Relaxed crystal structures

BaCrO4 (Pnma), relaxed in r2SCAN:
{"group": "Pnma", "cell": {"a": 9.104, "b": 5.534, "c": 7.336}, "sites": [["Ba", "4c", 0.1836, 0.25, 0.1558], ["Cr", "4c", 0.0579, 0.25, 0.6938], ["O", "4c", 0.1822, 0.25, 0.5334], ["O", "4c", 0.3907, 0.25, 0.8857], ["O", "8d", 0.0815, 0.0092, 0.8222]]}

CrGeO4 (I41md), relaxed in r2SCAN:
{"group": "I4_1md", "cell": {"a": 6.21, "c": 5.827}, "sites": [["Cr", "4a", 0, 0, 0], ["Ge", "4a", 0, 0, 0.5001], ["O", "8b", 0, 0.1959, 0.7446], ["O", "8b", 0, 0.1974, 0.2519]]}

CrGeO4 (Cmmm), relaxed in r2SCAN:
{"group": "Cmmm", "cell": {"a": 6.282, "b": 6.267, "c": 2.876}, "sites": [["Cr", "2a", 0, 0, 0], ["Ge", "2c", 0.5, 0, 0.5], ["O", "4g", 0.3072, 0, 0], ["O", "4j", 0, 0.1952, 0.5]]}
